Relaxed structures: amorphous La43Ga37Nb20 oxide

A learned potential made each cell by melting and quenching, and DFT then relaxed it at 0 K.

A cell of the glass, with its volume free (Ga14La16Nb8O65), relaxed in r2SCAN+rVV10:
103
Lattice="11.5388 0 0 0 11.5388 0 0 0 11.5388" pbc="T T T"
La 10.937 4.701 0.079
O 1.676 11.438 0.159
La 9.695 1.267 0.486
La 1.011 8.982 0.54
La 2.88 1.897 0.889
O 0.669 2.863 1.041
O 11.225 6.957 0.98
O 9.181 3.357 1.121
O 3.515 6.648 1.089
O 4.833 9.845 1.504
O 7.962 0.263 1.614
Nb 6.667 10.419 1.728
O 10.87 10.6 1.693
O 5.042 1.127 1.929
O 7.895 8.95 2.051
O 10.744 4.715 2.71
O 1.722 9.785 2.739
Ga 11.535 2.984 2.756
O 5.881 4.207 2.777
Ga 11.453 6.439 2.763
O 10.636 1.373 2.888
O 3.484 3.165 2.98
La 8.275 4.177 3.03
Nb 0.504 11.19 3
O 2.071 0.856 3.184
Nb 5.395 2.395 3.236
La 3.998 5.784 3.166
O 6.369 10.726 3.544
O 1.545 6.099 3.613
O 10.445 7.702 3.583
Ga 8.585 8.052 3.583
La 3.919 10.658 3.594
O 7.812 6.422 3.76
O 7.208 2.135 3.873
La 8.801 0.026 3.954
O 4.052 8.246 3.994
O 0.857 3.055 4.375
Ga 2.671 2.275 4.625
O 11.32 10.769 4.665
O 4.639 1.602 4.815
O 8.777 9.35 4.848
Ga 1.252 4.795 4.891
O 2.927 4.156 5.356
O 8.907 3.893 5.458
O 4.71 6.221 5.501
Nb 4.468 8.224 5.809
La 10.949 8.351 5.835
O 11.343 5.321 5.885
O 4.037 10.097 6.003
O 8.312 0.318 6.055
La 7.237 6.031 6.067
O 6.299 8.285 6.057
O 2.391 1.269 6.197
O 5.943 4.107 6.276
La 6.952 2.065 6.499
Ga 4.251 4.711 6.515
La 0.51 0.136 6.814
Nb 10.244 4.016 6.757
O 9.168 7.44 6.871
O 10.709 2.188 7.115
O 1.2 9.209 7.077
La 7.835 9.792 7.051
O 3.315 7.6 7.249
O 10.218 10.12 7.402
La 4.141 0.381 7.789
O 9.201 5.03 7.933
O 3.315 4.521 8.079
O 8.345 2.643 8.216
O 6.43 11.441 8.206
O 0.31 4.295 8.273
O 5.246 2.472 8.374
O 6.998 6.564 8.388
Nb 2.595 8.968 8.384
Ga 8.826 6.934 8.629
O 2.146 11.015 8.606
Ga 9.806 1.619 8.795
O 4.316 9.618 8.851
Nb 1.877 3.968 9.072
O 11.254 0.421 9.231
Ga 10.109 10.157 9.241
O 8.689 8.738 9.27
Ga 8.54 4.059 9.521
O 8.917 0.073 9.675
O 1.934 2.189 9.659
Ga 7.065 11.507 9.935
Ga 1.389 0.422 10.002
Ga 6.294 6.031 9.989
O 4.491 6.391 9.959
O 2.221 8.36 10.091
Nb 5.444 2.575 10.199
O 9.99 2.956 10.155
O 6.815 4.265 10.182
O 9.236 5.94 10.27
O 4.336 1.107 10.482
O 1.775 5.024 10.643
O 7.005 1.652 10.743
O 10.845 9.378 10.698
La 4.806 8.599 10.998
Ga 3.528 5.5 11.221
O 6.77 10.179 11.189
O 4.205 3.729 11.266
O 6.737 7.271 11.288
La 8.882 8.1 11.531

A cell of the glass, with its volume free (Ga14La17Nb7O64), relaxed in r2SCAN+rVV10:
102
Lattice="11.4309 0 0 0 11.4309 0 0 0 11.4309" pbc="T T T"
O 5.588 8.158 0.031
O 3.446 9.78 0.078
O 0.53 9.799 0.202
O 10.544 4.447 0.605
La 6.706 1.134 0.686
O 6.55 3.621 0.679
O 9.847 7.365 0.652
O 0.124 1.219 1.103
O 8.95 1.591 1.054
O 7.337 6.101 1.075
Ga 10.476 2.72 1.167
O 1.007 7.11 1.22
La 3.44 7.777 1.154
La 7.632 8.53 1.173
La 2.294 0.179 1.332
O 4.625 5.462 1.526
O 4.684 0.584 2.03
Nb 6.312 4.868 2.103
O 9.685 9.977 2.061
O 6.907 10.685 2.335
La 10.373 5.879 2.426
O 2.395 2.736 2.46
O 5.406 8.462 2.739
O 3.215 9.906 2.776
O 8.289 4.578 2.976
Nb 5.152 10.431 2.978
O 10.698 2.914 3.108
La 9.825 0.555 3.189
O 5.494 3.363 3.192
O 8.331 7.791 3.448
Ga 1.013 2.105 3.539
O 2.949 7.193 3.546
O 0.839 0.212 3.551
Ga 9.631 9.043 3.641
Ga 3.693 3.291 3.662
O 11.101 7.982 3.994
O 8.042 1.891 4.062
O 6.167 6.071 4.07
Ga 4.768 7.321 4.088
La 1.634 9.377 4.307
O 0.427 5.35 4.464
Nb 8.544 3.603 4.583
Ga 2.177 6.02 4.757
O 5.328 10.722 4.805
O 3.454 4.729 4.904
Ga 7.791 6.745 4.87
O 3.703 1.997 4.989
O 9.547 10.317 5.005
O 9.415 5.774 5.093
La 5.87 1.693 5.175
O 1.118 2.657 5.264
O 7.085 3.933 5.596
Ga 10.937 6.898 5.569
Ga 11.418 3.996 5.719
O 4.472 7.825 5.816
O 9.836 3.083 5.919
O 1.366 7.18 6.007
O 0.888 9.978 6.325
O 7.253 7.305 6.537
Ga 10.422 9.908 6.571
La 5.548 5.48 6.84
La 5.934 9.437 6.819
La 2.744 3.185 6.919
O 10.113 8.074 6.875
O 6.727 0.719 7.135
O 5.088 2.913 7.325
O 0.535 4.424 7.406
O 3.483 5.436 7.642
O 1.922 1.201 7.893
Ga 1.191 10.965 7.859
O 10.678 11.063 7.982
La 9.687 1.976 8.128
La 2.529 7.454 8.094
O 7.921 9.556 8.13
O 7.532 3.396 8.397
O 4.946 7.903 8.398
Nb 6.328 2.033 8.497
Nb 9.008 7.86 8.634
O 2.502 9.894 8.645
O 9.666 6.16 8.899
O 5.377 10.713 9.087
Ga 7.218 10.658 9.441
O 7.927 0.974 9.506
O 9.822 3.549 9.641
O 5.859 5.22 9.636
Ga 1.684 1.729 9.678
La 0.229 4.811 9.675
O 7.495 7.325 9.744
O 11.342 1.383 9.809
O 2.228 3.49 9.8
O 0.836 7.188 9.835
O 10.012 8.817 9.842
Ga 3.696 10.615 9.909
Nb 5.463 7.094 9.976
O 5.44 2.122 10.172
La 8.155 4.865 10.439
O 3.685 6.516 10.46
O 2.953 0.796 10.586
La 4.216 4.062 10.897
La 10.148 11.243 11.038
O 7.75 10.425 11.173
Nb 0.038 8.03 11.339

A cell of the glass, with its volume free (Ga14La16Nb8O65), relaxed in r2SCAN+rVV10:
103
Lattice="11.4525 0 0 0 11.4525 0 0 0 11.4525" pbc="T T T"
O 1.02 8.471 0.227
O 7.152 2.785 0.256
O 3.533 0.216 0.424
O 8.797 7.761 0.649
O 3.869 5.113 0.653
O 6.517 5.478 0.726
O 3.769 8.813 0.703
O 10.601 11.114 0.727
O 0.88 5.614 0.914
La 8.416 9.986 0.855
Ga 0.788 3.797 1.039
O 10.601 2.975 1.161
La 1.694 10.311 1.276
La 5.522 1.429 1.507
Ga 5.26 8.326 1.605
Ga 10.567 1.227 1.748
La 8.474 3.996 1.752
O 8.756 1.345 2.204
Nb 4.873 5.11 2.17
O 5.866 3.54 2.429
O 6.261 9.547 2.515
O 5.354 6.848 2.692
O 1.423 3.567 2.776
O 0.414 0.543 2.868
O 9.991 5.772 3.079
La 0.871 6.024 3.447
O 3.013 10.09 3.379
O 3.567 1.66 3.456
O 8.711 10.088 3.486
O 3.766 4.535 3.65
Ga 8.245 0.435 3.716
O 6.446 0.699 3.669
O 0.506 8.424 3.716
O 7.566 4.935 3.805
O 2.852 7.302 3.974
Ga 7.197 9.052 4.023
Nb 2.553 3.026 4.181
O 8.209 7.601 4.518
Nb 2.223 8.89 4.534
Ga 0.201 0.588 4.678
Nb 8.957 5.845 4.709
La 4.619 11.253 4.833
O 9.683 0.816 4.949
O 10.02 3.865 4.871
La 10.231 9.065 5.217
O 0.941 2.16 5.288
O 1.542 4.608 5.264
La 5.871 4.252 5.357
O 6.374 9.712 5.544
O 0.727 10.457 5.458
Ga 9.114 2.473 5.646
O 10.607 6.689 5.72
O 7.333 2.45 5.864
O 3.626 2.965 5.928
Ga 0.056 3.707 5.996
O 3.31 9.333 6.083
O 2.85 0.539 6.431
O 8.136 5.21 6.403
O 4.703 5.771 6.419
O 1.918 7.024 6.814
O 5.467 0.604 7.024
O 8.742 9.278 7.077
Ga 7.149 10.206 7.211
O 10.01 2.561 7.279
La 2.851 4.798 7.434
Nb 3.84 1.632 7.532
Ga 6.791 1.872 7.549
O 11.443 4.784 7.524
La 4.636 7.791 7.456
O 11.401 8.718 7.515
Nb 0.262 6.767 7.576
O 7.982 0.379 7.725
O 5.257 3.09 7.84
La 1.794 10.321 7.879
Ga 9.692 0.982 8.176
O 11.036 11.232 8.343
O 6.101 9.389 8.443
La 8.983 4.762 8.494
Ga 9.776 8.881 8.503
O 2.685 2.631 8.751
O 9.884 6.988 8.755
O 3.638 0.304 9.027
O 7.532 2.754 9.049
O 3.318 8.809 9.149
O 4.015 5.849 9.177
O 1.001 6.488 9.312
O 7.041 6.098 9.416
O 9.583 1.176 10.06
La 5.46 4.181 10.058
O 9.849 9.548 10.196
La 4.933 10.103 10.301
Ga 10.885 11.189 10.304
O 1.313 0.011 10.413
Nb 2.78 1.459 10.548
Ga 7.831 1.58 10.53
La 2.781 7.029 10.839
O 4.446 2.337 10.929
O 9.004 5.334 11.073
Nb 7.494 6.645 11.143
O 6.908 0.051 11.177
La 10.829 7.031 11.151
O 1.689 2.657 11.407
O 6.328 8.249 11.428

A cell of the glass, with its volume free (Ga13La16Nb7O61), relaxed in r2SCAN+rVV10:
97
Lattice="11.0437 0 0 0 11.0437 0 0 0 11.0437" pbc="T T T"
O 2.406 1.844 0.097
La 10.65 2.17 0.247
O 5.718 8.179 0.279
O 8.398 6.365 0.36
La 4.377 3.519 0.624
O 2.902 7.777 0.581
O 10.947 7.87 0.612
O 4.909 5.701 0.699
Ga 10.348 9.564 0.839
Ga 3.189 9.549 1.032
O 6.728 2.851 1.111
O 10.786 4.306 1.741
Ga 2.335 1.161 1.837
La 1.21 6.372 1.82
Nb 4.824 7.227 1.816
La 8.416 4.945 2.042
O 1.902 10.429 1.991
O 6.767 10.631 1.957
O 9.63 10.273 2.298
O 3.93 1.844 2.429
O 4.349 9.09 2.428
O 0.703 1.774 2.49
O 6.434 6.851 2.735
O 3.479 6.649 3.066
La 6.607 1.461 3.196
O 8.763 2.57 3.225
Ga 0.58 3.53 3.216
O 9.344 6.976 3.219
La 7.81 8.855 3.186
O 5.453 3.796 3.343
O 2.411 3.938 3.344
O 0.749 8.428 3.58
O 0.545 5.764 4.041
La 10.989 10.863 4.04
Nb 3.928 3.029 4.187
La 2.93 8.754 4.499
O 8.272 4.888 4.61
Nb 10.571 7.351 4.638
O 4.795 1.474 4.875
O 10.96 3.27 4.896
La 6.021 5.86 4.897
Nb 8.955 3.219 5.018
O 9.542 9.008 4.97
O 6.681 8.233 5.248
O 1.768 0.01 5.457
O 9.611 1.025 5.629
O 4.381 4.353 5.597
O 7.318 2.405 5.695
La 2.172 5.354 5.679
O 2.656 2.541 5.795
O 3.992 7.059 5.82
O 4.198 10.051 5.876
O 7.213 10.82 5.93
O 1.262 7.614 6.048
Ga 3.428 0.714 6.054
Ga 5.86 9.608 6.298
O 10.006 6.742 6.48
Nb 8.246 1.035 7.044
La 0.572 2.038 6.998
O 9.416 3.209 6.959
La 8.387 8.453 7.092
O 6.13 5.723 7.326
Ga 4.796 7.121 7.44
La 5.318 3.343 7.585
O 1.232 4.679 7.615
Ga 0.454 7.654 7.727
O 4.285 1.05 7.765
O 5.86 8.589 7.903
O 9.862 0.941 8.235
O 10.57 9.3 8.155
O 7.83 10.511 8.339
O 7.263 2.154 8.361
La 9.766 4.896 8.416
O 1.878 0.483 8.594
O 8.439 6.933 8.836
O 3.985 6.41 8.917
O 1.952 8.42 8.85
Ga 1.017 10.001 9.092
O 3.395 3.118 9.176
Ga 1.847 4.182 9.301
O 11.041 6.648 9.264
O 0.323 3.142 9.438
Nb 3.51 1.088 9.542
Ga 9.325 10.687 9.476
O 6.082 4.033 9.795
La 6.39 6.405 9.88
Ga 2.6 7.037 9.941
O 5.319 1.48 10.288
Nb 7.324 2.604 10.351
Ga 9.566 7.386 10.358
O 8.836 3.68 10.512
O 8.851 9.206 10.639
O 3.724 10.46 10.554
O 0.012 10.73 10.558
O 8.402 0.974 10.665
O 2.13 5.34 10.708
La 6.402 10.282 10.763

A cell of the glass, with its volume free (Ga14La15Nb7O61), relaxed in r2SCAN+rVV10:
97
Lattice="11.1289 0 0 0 11.1289 0 0 0 11.1289" pbc="T T T"
O 5.933 1.33 0.21
La 0.244 5.098 0.294
O 3.888 7.9 0.252
Ga 7.983 6.395 0.642
O 0.974 7.377 0.722
O 11.055 1.141 0.901
O 8.689 8.103 1.008
O 5.176 4.88 1.234
La 2.153 0.902 1.368
La 10.732 9.444 1.4
O 7.725 0.258 1.753
O 4.206 2.081 1.93
O 2.053 4.295 1.943
La 3.442 6.24 1.93
O 7.168 2.862 2.064
Nb 5.855 1.267 2.22
O 7.738 5.823 2.339
O 1.779 10.029 2.306
La 9.467 2.024 2.511
O 10.627 4.298 2.503
Ga 6.447 4.5 2.489
La 6.987 8.614 2.83
O 5.286 10.668 2.882
O 5.016 7.684 2.965
O 0.89 1.995 3.363
O 9.982 10.875 3.382
O 10.477 8.252 3.518
Nb 1.242 3.748 3.581
La 3.394 9.231 3.695
O 2.348 6.911 3.889
O 6.159 1.75 4.116
La 9.704 5.803 4.138
O 5.888 4.469 4.267
O 8.649 3.413 4.468
O 2.886 3.794 4.682
O 7.961 7.145 4.749
Nb 10.552 9.714 4.723
O 3.137 0.637 4.902
O 6.774 9.391 5.005
O 0.253 4.384 5.122
Nb 7.018 3.209 5.274
O 1.357 9.297 5.267
Ga 1.567 7.348 5.445
La 5.515 0.005 5.57
Ga 3.339 2.34 5.659
O 11.123 0.241 5.934
O 10.97 7.073 5.924
O 9.223 9.457 5.956
O 3.931 9.49 6.057
Ga 1.823 11.052 6.087
La 4.656 5.338 6.297
Nb 7.462 8.082 6.288
O 4.954 2.773 6.441
O 7.218 1.582 6.487
O 7.002 4.46 6.671
O 5.926 7.25 6.721
O 2.801 7.023 6.795
O 2.239 1.725 7.097
La 9.141 0.426 7.404
La 0.441 3.39 7.456
O 2.699 4.441 7.625
Ga 3.375 8.69 7.611
O 9.39 2.884 7.733
O 8.695 7.002 7.674
Ga 10.574 7.21 7.695
O 7.31 9.604 7.738
O 2.187 10.37 7.928
Ga 6.052 2.037 7.972
O 4.818 0.539 8.085
O 0.42 5.833 8.511
Ga 3.021 0.866 8.583
O 10.592 8.869 8.552
La 8.15 4.477 8.805
Nb 2.455 5.885 8.773
O 4.398 6.137 8.82
O 11.058 0.736 8.855
O 4.732 8.939 8.875
Ga 5.975 10.334 8.88
O 7.219 0.822 8.987
O 2.214 7.891 9.046
O 6.049 3.436 9.132
Ga 0.651 10.161 9.064
La 8.431 8.478 9.724
O 0.195 3.376 9.887
Ga 5.037 7.45 9.989
O 2.935 1.565 10.223
Ga 10.598 1.765 10.351
O 6.711 6.84 10.431
O 2.54 5.197 10.507
O 6.687 9.9 10.547
O 9.176 5.666 10.599
O 9.282 10.515 10.573
O 1.387 10.033 10.742
O 8.805 2.107 10.85
La 4.46 3.333 10.815
Ga 2.179 8.354 10.86
Nb 7.716 0.496 10.952

A cell of the glass, with its volume free (Ga14La16Nb8O65), relaxed in r2SCAN+rVV10:
103
Lattice="11.4923 0 0 0 11.4923 0 0 0 11.4923" pbc="T T T"
La 10.448 5.358 0.199
O 9.845 8.11 0.157
O 0.925 9.652 0.313
O 0.631 0.816 0.393
O 3.391 3.218 0.364
O 6.382 4.433 0.546
O 7.975 0.478 0.777
Ga 8.15 7.712 0.783
Nb 2.237 10.925 0.832
O 0.433 3.737 1.102
La 4.827 1.271 1.325
O 3.659 9.781 1.344
O 8.887 3.504 1.446
Ga 5.586 9.361 1.444
Nb 2.168 4.185 1.501
Ga 3.26 7.79 1.687
La 10.393 1.806 1.842
O 2.922 5.86 1.796
O 8.581 6.185 1.792
O 7.543 9.037 1.892
Ga 7.538 4.632 2.019
La 11.112 8.832 2.017
O 11.23 6.396 2.1
O 2.577 0.614 2.283
O 5.011 7.817 2.422
O 10 10.925 2.399
O 6.037 10.923 2.585
Nb 8.048 10.968 2.694
O 1.851 8.376 2.783
O 5.143 2.619 2.936
O 2.47 3.521 3.143
Ga 9.956 6.3 3.43
O 8.244 1.132 3.536
O 6.947 4.573 3.77
La 4.47 4.937 3.78
O 11.387 1.954 3.863
O 9.904 4.635 4.344
O 8.39 9.966 4.304
O 8.355 6.879 4.378
Ga 1.375 7.581 4.379
O 11.009 7.669 4.395
La 6.402 8.387 4.453
La 2.348 1.531 4.566
O 2.71 6.372 4.805
La 6.228 2.001 4.9
Ga 11.055 3.343 5.043
O 0.92 11.182 5.053
La 10.122 0.171 5.192
O 4.391 0.488 5.234
Ga 8.2 5.126 5.168
O 4.512 3.552 5.518
O 4.395 8.942 5.707
O 5.122 6.383 5.779
O 1.133 3.5 5.949
O 9.99 2.246 6.14
O 1.816 8.366 6.06
La 9.364 8.303 6.199
O 7.762 0.405 6.346
O 7.516 3.799 6.331
Nb 3.549 7.271 6.387
Ga 4.252 10.612 6.425
Ga 1.205 10.084 6.517
O 7.144 8.651 6.564
O 9.101 5.992 6.709
O 10.952 9.844 7.064
Ga 8.924 3.072 7.347
O 2.635 10.946 7.346
La 5.286 4.454 7.482
O 5.703 1.936 7.58
O 2.884 5.919 7.64
O 5.396 10.811 7.917
Nb 6.99 0.587 7.966
La 1.081 4.262 8.083
O 10.085 4.179 8.228
O 4.207 7.904 8.293
O 7.028 5.944 8.601
Nb 9.079 5.929 8.623
O 8.975 7.903 8.586
O 8.192 2.009 8.652
O 3.528 3.318 8.728
La 6.515 8.567 8.792
La 3.71 1.015 8.869
O 1.221 2.007 9.014
O 1.523 8.035 9.162
O 7.731 10.765 9.256
O 10.759 6.287 9.519
Nb 2.967 7.063 9.603
La 10.89 8.897 9.635
O 10.744 11.241 9.561
O 4.803 5.487 9.907
Nb 11.472 1.264 10.19
Ga 3.565 4.213 10.316
O 2.053 5.324 10.264
O 5.935 1.244 10.43
O 8.469 5.008 10.358
Ga 6.568 5.664 10.562
O 10.196 2.465 10.78
La 7.843 2.715 10.911
Ga 6.981 11.202 10.896
O 3.169 0.27 10.986
O 6.889 7.394 11.021
O 5.842 9.854 11.187
O 3.36 7.651 11.286
